Relaxed structures: Fm-3m Li2O(111) on I4/mmm Bi2O2Se(101)

8 cells of Li2O(111) on 3 of Bi2O2Se(101), with [21-3] along [1-3-1]; the film is strained by +4.2% and −0.7% in the plane and −0.7% along its normal. The learned potential PET-MAD placed the film on the substrate, for up to three pairs of terminations. DFT then relaxed up to 6 Å on each side of the interface, with the rest of the substrate held and the rest of the film rigid, and the same atoms of each slab alone.

The interface (36 Bi, 112 Li, 92 O and 18 Se atoms), relaxed in r2SCAN+rVV10:
258
Lattice="-5.8267 -6.4131 0 5.8267 -6.4131 0 0 0 53.76" pbc="T T F"
Bi -0.015 -11.469 7.171
Bi -1.958 -5.056 7.171
Bi 1.927 -5.055 7.171
O -1.944 -10.233 7.347
O 1.941 -10.233 7.347
O -0.001 -3.82 7.347
Se -3.879 -6.99 8.271
Se 0.006 -6.99 8.271
Se 3.89 -6.99 8.271
O -0.001 -10.595 9.15
O -1.943 -4.182 9.15
O 1.942 -4.182 9.15
Bi -1.945 -9.4 9.359
Bi 1.94 -9.4 9.359
Bi -0.003 -2.987 9.359
Bi -0.001 -12.366 10.745
Bi -1.943 -5.953 10.745
Bi 1.941 -5.953 10.745
O -3.884 -4.659 11.03
O 0 -4.659 11.03
O 3.885 -4.659 11.03
Se -3.884 -8.121 11.951
Se 0 -8.121 11.951
Se 3.885 -8.121 11.951
O 0 -11.621 12.876
O -1.942 -5.208 12.876
O 1.942 -5.208 12.876
Bi -1.942 -10.419 13.258
Bi 1.942 -10.419 13.258
Bi 0 -4.006 13.258
Bi -1.942 -6.998 14.345
Bi 1.942 -6.998 14.345
Bi 0 -0.585 14.345
O -3.884 -5.796 14.727
O 0 -5.796 14.727
O 3.885 -5.796 14.727
Se 0 -9.297 15.653
Se -1.942 -2.884 15.653
Se 1.942 -2.884 15.653
O 0 -12.798 16.578
O -1.942 -6.384 16.578
O 1.942 -6.384 16.578
Bi -3.884 -5.182 16.96
Bi 0 -5.182 16.96
Bi 3.885 -5.182 16.96
Bi -1.942 -8.175 18.047
Bi 1.942 -8.175 18.047
Bi 0 -1.762 18.047
O -3.885 -6.973 18.43
O 0 -6.973 18.43
O 3.885 -6.973 18.43
Se 0 -10.473 19.355
Se -1.942 -4.06 19.355
Se 1.942 -4.06 19.355
O -1.942 -7.561 20.28
O 1.942 -7.561 20.28
O 0 -1.148 20.28
Bi -3.884 -6.359 20.662
Bi 0 -6.359 20.662
Bi 3.885 -6.359 20.662
Bi -1.942 -9.351 21.75
Bi 1.942 -9.351 21.75
Bi 0 -2.938 21.75
O -3.884 -8.149 22.131
O 0 -8.149 22.131
O 3.885 -8.149 22.131
Se -0.018 -11.675 23.012
Se 1.932 -5.259 23.038
Se -1.923 -5.225 23.041
O -0.012 -2.256 23.946
O -1.924 -8.683 23.962
O 1.931 -8.713 23.991
Bi 3.883 -7.418 24.231
Bi -3.877 -7.462 24.255
Bi -0.005 -7.48 24.286
Bi 0.015 -3.992 25.54
Bi -1.948 -10.408 25.636
Bi 1.984 -10.43 25.619
O 1.929 -2.807 25.705
O -1.903 -2.803 25.793
O -0.035 -9.238 25.866
Se -0.106 -12.696 26.775
Se 1.906 -6.435 26.916
Se -1.839 -6.236 26.917
O 1.966 -9.702 27.644
O -2.134 -9.723 27.708
O 0.097 -3.258 27.689
Bi 3.968 -8.261 27.784
Bi -3.874 -8.378 27.86
Bi 0.113 -8.391 27.932
Li -0.318 -4.753 28.904
Li 3.3 -4.217 29.383
Li -3.344 -3.919 29.398
Li -0.011 -11.877 29.512
Li -2.698 -6.741 29.703
Li 2.82 -6.968 29.946
Li -0.043 -2.283 29.939
O 1.909 -2.192 30.198
O 4.837 -7.092 30.318
O -0.852 -10.294 30.446
O 1.891 -8.614 30.358
O -1.007 -7.109 30.428
O -3.856 -5.448 30.387
O -0.926 -3.811 30.409
Li 0.025 -8.645 30.547
O 2.169 -5.372 30.473
Li -2.084 -8.739 30.908
Li 0.812 -6.625 30.905
Li 1.097 -3.95 30.912
Li -4.809 -6.966 30.965
Li -1.819 -5.331 31.02
Li -2.042 -2.369 30.992
Li 1.01 -10.418 31.078
Li 3.996 -5.422 31.095
Li 1.92 -8.564 32.299
Li -1.017 -7.062 32.34
Li 4.877 -7.1 32.3
Li -3.785 -5.464 32.343
Li -0.882 -3.804 32.337
Li 1.934 -2.239 32.336
Li -0.945 -10.246 32.382
Li 2.048 -5.43 32.37
O 1.014 -10.234 32.988
O -1.941 -8.661 32.963
O -4.808 -7.057 32.954
O 0.979 -7.016 32.968
O 3.962 -5.455 33.021
O -1.897 -5.431 32.991
O 1.028 -3.821 32.975
O -1.911 -2.229 32.974
Li 0.053 -11.868 33.62
Li 0.055 -8.629 33.643
Li -2.873 -7.054 33.642
Li 2.981 -7.048 33.641
Li 0.047 -5.44 33.617
Li -2.866 -3.811 33.613
Li 2.958 -3.828 33.642
Li 0.051 -2.227 33.645
Li 1.034 -10.246 34.938
Li -1.879 -8.643 34.938
Li -4.793 -7.04 34.938
Li 1.034 -7.04 34.938
Li -1.879 -5.436 34.938
Li 3.947 -5.436 34.938
Li 1.034 -3.833 34.938
Li -1.879 -2.23 34.938
O 0.063 -11.849 35.593
O 0.063 -8.643 35.593
O -2.85 -7.04 35.593
O 2.976 -7.04 35.593
O 0.063 -5.436 35.593
O -2.85 -3.833 35.593
O 2.976 -3.833 35.593
O 0.063 -2.23 35.593
Li -0.908 -10.246 36.247
Li 2.005 -8.643 36.247
Li -0.908 -7.04 36.247
Li 4.918 -7.04 36.247
Li -3.822 -5.436 36.247
Li 2.005 -5.436 36.247
Li -0.908 -3.833 36.247
Li 2.005 -2.23 36.247
Li 0.063 -11.849 37.556
Li 0.063 -8.643 37.556
Li -2.85 -7.04 37.556
Li 2.976 -7.04 37.556
Li 0.063 -5.436 37.556
Li -2.85 -3.833 37.556
Li 2.976 -3.833 37.556
Li 0.063 -2.23 37.556
O -0.908 -10.246 38.211
O 2.005 -8.643 38.211
O -0.908 -7.04 38.211
O 4.918 -7.04 38.211
O -3.822 -5.436 38.211
O 2.005 -5.436 38.211
O -0.908 -3.833 38.211
O 2.005 -2.23 38.211
Li 1.034 -10.246 38.865
Li -1.879 -8.643 38.865
Li -4.793 -7.04 38.865
Li 1.034 -7.04 38.865
Li -1.879 -5.436 38.865
Li 3.947 -5.436 38.865
Li 1.034 -3.833 38.865
Li -1.879 -2.23 38.865
Li -0.908 -10.246 40.174
Li 2.005 -8.643 40.174
Li -0.908 -7.04 40.174
Li 4.918 -7.04 40.174
Li -3.822 -5.436 40.174
Li 2.005 -5.436 40.174
Li -0.908 -3.833 40.174
Li 2.005 -2.23 40.174
O 1.034 -10.246 40.829
O -1.879 -8.643 40.829
O -4.793 -7.04 40.829
O 1.034 -7.04 40.829
O -1.879 -5.436 40.829
O 3.947 -5.436 40.829
O 1.034 -3.833 40.829
O -1.879 -2.23 40.829
Li 0.063 -11.849 41.483
Li 0.063 -8.643 41.483
Li -2.85 -7.04 41.483
Li 2.976 -7.04 41.483
Li 0.063 -5.436 41.483
Li -2.85 -3.833 41.483
Li 2.976 -3.833 41.483
Li 0.063 -2.23 41.483
Li 1.051 -10.247 42.777
Li -1.863 -8.643 42.777
Li -4.776 -7.04 42.777
Li 1.051 -7.04 42.777
Li -1.863 -5.437 42.777
Li 3.964 -5.437 42.777
Li 1.051 -3.833 42.777
Li -1.863 -2.23 42.777
O 0.089 -11.85 43.421
O 0.089 -8.643 43.421
O -2.825 -7.04 43.421
O 3.002 -7.04 43.421
O 0.089 -5.437 43.421
O -2.825 -3.834 43.421
O 3.002 -3.834 43.421
O 0.089 -2.23 43.421
Li -0.877 -10.247 44.069
Li -3.79 -8.644 44.069
Li 2.037 -8.644 44.069
Li -0.877 -7.041 44.069
Li 4.95 -7.041 44.069
Li -3.79 -5.438 44.069
Li 2.037 -5.437 44.069
Li -0.877 -3.834 44.069
Li 0.11 -11.849 45.369
Li 0.11 -8.642 45.369
Li -2.804 -7.039 45.369
Li 3.023 -7.039 45.369
Li 0.11 -5.435 45.369
Li -2.804 -3.832 45.369
Li 3.023 -3.832 45.369
Li 0.11 -2.229 45.369
O -0.852 -10.246 46.02
O -3.766 -8.643 46.02
O 2.061 -8.643 46.02
O -0.852 -7.04 46.02
O 4.974 -7.04 46.02
O -3.766 -5.436 46.02
O 2.061 -5.436 46.02
O -0.852 -3.833 46.02
Li 1.115 -10.247 46.633
Li -1.798 -8.644 46.633
Li -4.711 -7.04 46.633
Li 1.115 -7.04 46.633
Li -1.798 -5.437 46.633
Li 4.029 -5.437 46.633
Li 1.115 -3.834 46.633
Li -1.798 -2.231 46.633

The strained slab of Fm-3m Li2O(111) alone (112 Li and 56 O atoms), relaxed in r2SCAN+rVV10:
168
Lattice="-5.8267 -6.4131 0 5.8267 -6.4131 0 0 0 30.24" pbc="T T F"
Li -0.023 -11.849 6.671
Li -0.019 -8.642 6.672
Li -2.935 -7.039 6.671
Li 2.892 -7.039 6.671
Li -0.021 -5.436 6.671
Li -2.935 -3.833 6.671
Li 2.892 -3.832 6.671
Li -0.022 -2.229 6.671
O -0.964 -10.245 7.283
O 1.949 -8.642 7.283
O -0.964 -7.039 7.283
O 4.862 -7.039 7.283
O -3.878 -5.436 7.283
O 1.949 -5.435 7.283
O -0.965 -3.832 7.283
O 1.949 -2.229 7.283
Li 0.987 -10.246 7.942
Li -1.925 -8.642 7.941
Li -4.839 -7.039 7.942
Li 0.988 -7.038 7.943
Li -1.926 -5.436 7.942
Li 3.9 -5.435 7.942
Li 0.987 -3.832 7.942
Li -1.926 -2.228 7.942
Li -0.946 -10.245 9.248
Li 1.967 -8.642 9.248
Li -0.945 -7.038 9.248
Li 4.881 -7.038 9.248
Li -3.859 -5.435 9.248
Li 1.967 -5.434 9.248
Li -0.946 -3.832 9.248
Li 1.968 -2.229 9.247
O 1.007 -10.245 9.899
O -1.906 -8.641 9.899
O -4.82 -7.038 9.899
O 1.007 -7.038 9.899
O -1.906 -5.435 9.899
O 3.92 -5.434 9.899
O 1.007 -3.831 9.899
O -1.906 -2.228 9.899
Li 0.044 -11.847 10.551
Li 0.044 -8.641 10.551
Li -2.869 -7.038 10.551
Li 2.958 -7.038 10.551
Li 0.044 -5.435 10.551
Li -2.869 -3.831 10.551
Li 2.958 -3.831 10.551
Li 0.044 -2.228 10.551
Li 1.029 -10.243 11.851
Li -1.884 -8.64 11.851
Li -4.798 -7.037 11.851
Li 1.029 -7.037 11.851
Li -1.884 -5.434 11.851
Li 3.943 -5.434 11.851
Li 1.029 -3.83 11.851
Li -1.884 -2.227 11.851
O 0.058 -11.847 12.506
O 0.058 -8.64 12.506
O -2.855 -7.037 12.506
O 2.972 -7.037 12.506
O 0.058 -5.434 12.506
O -2.855 -3.83 12.506
O 2.972 -3.83 12.506
O 0.058 -2.227 12.506
Li -0.913 -10.243 13.16
Li 2 -8.64 13.16
Li -0.913 -7.037 13.16
Li 4.914 -7.037 13.16
Li -3.826 -5.434 13.16
Li 2 -5.434 13.16
Li -0.913 -3.83 13.16
Li 2 -2.227 13.16
Li 0.058 -11.847 14.469
Li 0.058 -8.64 14.469
Li -2.855 -7.037 14.469
Li 2.972 -7.037 14.469
Li 0.058 -5.434 14.469
Li -2.855 -3.83 14.469
Li 2.972 -3.83 14.469
Li 0.058 -2.227 14.469
O -0.913 -10.243 15.124
O 2 -8.64 15.124
O -0.913 -7.037 15.124
O 4.914 -7.037 15.124
O -3.826 -5.434 15.124
O 2 -5.434 15.124
O -0.913 -3.83 15.124
O 2 -2.227 15.124
Li 1.029 -10.243 15.778
Li -1.884 -8.64 15.778
Li -4.798 -7.037 15.778
Li 1.029 -7.037 15.778
Li -1.884 -5.434 15.778
Li 3.943 -5.434 15.778
Li 1.029 -3.83 15.778
Li -1.884 -2.227 15.778
Li -0.913 -10.243 17.087
Li 2 -8.64 17.087
Li -0.913 -7.037 17.087
Li 4.914 -7.037 17.087
Li -3.826 -5.434 17.087
Li 2 -5.434 17.087
Li -0.913 -3.83 17.087
Li 2 -2.227 17.087
O 1.029 -10.243 17.742
O -1.884 -8.64 17.742
O -4.798 -7.037 17.742
O 1.029 -7.037 17.742
O -1.884 -5.434 17.742
O 3.943 -5.434 17.742
O 1.029 -3.83 17.742
O -1.884 -2.227 17.742
Li 0.058 -11.847 18.396
Li 0.058 -8.64 18.396
Li -2.855 -7.037 18.396
Li 2.972 -7.037 18.396
Li 0.058 -5.434 18.396
Li -2.855 -3.83 18.396
Li 2.972 -3.83 18.396
Li 0.058 -2.227 18.396
Li 1.046 -10.244 19.69
Li -1.867 -8.64 19.69
Li -4.781 -7.037 19.69
Li 1.046 -7.037 19.69
Li -1.867 -5.434 19.69
Li 3.959 -5.434 19.69
Li 1.046 -3.831 19.69
Li -1.867 -2.227 19.69
O 0.084 -11.847 20.334
O 0.084 -8.641 20.334
O -2.83 -7.037 20.334
O 2.997 -7.037 20.334
O 0.084 -5.434 20.334
O -2.83 -3.831 20.334
O 2.997 -3.831 20.334
O 0.084 -2.227 20.334
Li -0.881 -10.245 20.982
Li -3.795 -8.641 20.982
Li 2.032 -8.641 20.982
Li -0.881 -7.038 20.982
Li 4.945 -7.038 20.982
Li -3.795 -5.435 20.982
Li 2.032 -5.435 20.982
Li -0.881 -3.831 20.982
Li 0.105 -11.846 22.282
Li 0.105 -8.639 22.282
Li -2.808 -7.036 22.282
Li 3.018 -7.036 22.282
Li 0.105 -5.433 22.282
Li -2.808 -3.829 22.282
Li 3.018 -3.829 22.282
Li 0.105 -2.226 22.282
O -0.857 -10.244 22.933
O -3.771 -8.64 22.933
O 2.056 -8.64 22.933
O -0.857 -7.037 22.933
O 4.97 -7.037 22.933
O -3.771 -5.434 22.933
O 2.056 -5.434 22.933
O -0.857 -3.83 22.933
Li 1.111 -10.244 23.547
Li -1.803 -8.641 23.547
Li -4.716 -7.038 23.547
Li 1.111 -7.038 23.547
Li -1.803 -5.434 23.547
Li 4.024 -5.434 23.547
Li 1.111 -3.831 23.547
Li -1.803 -2.228 23.547
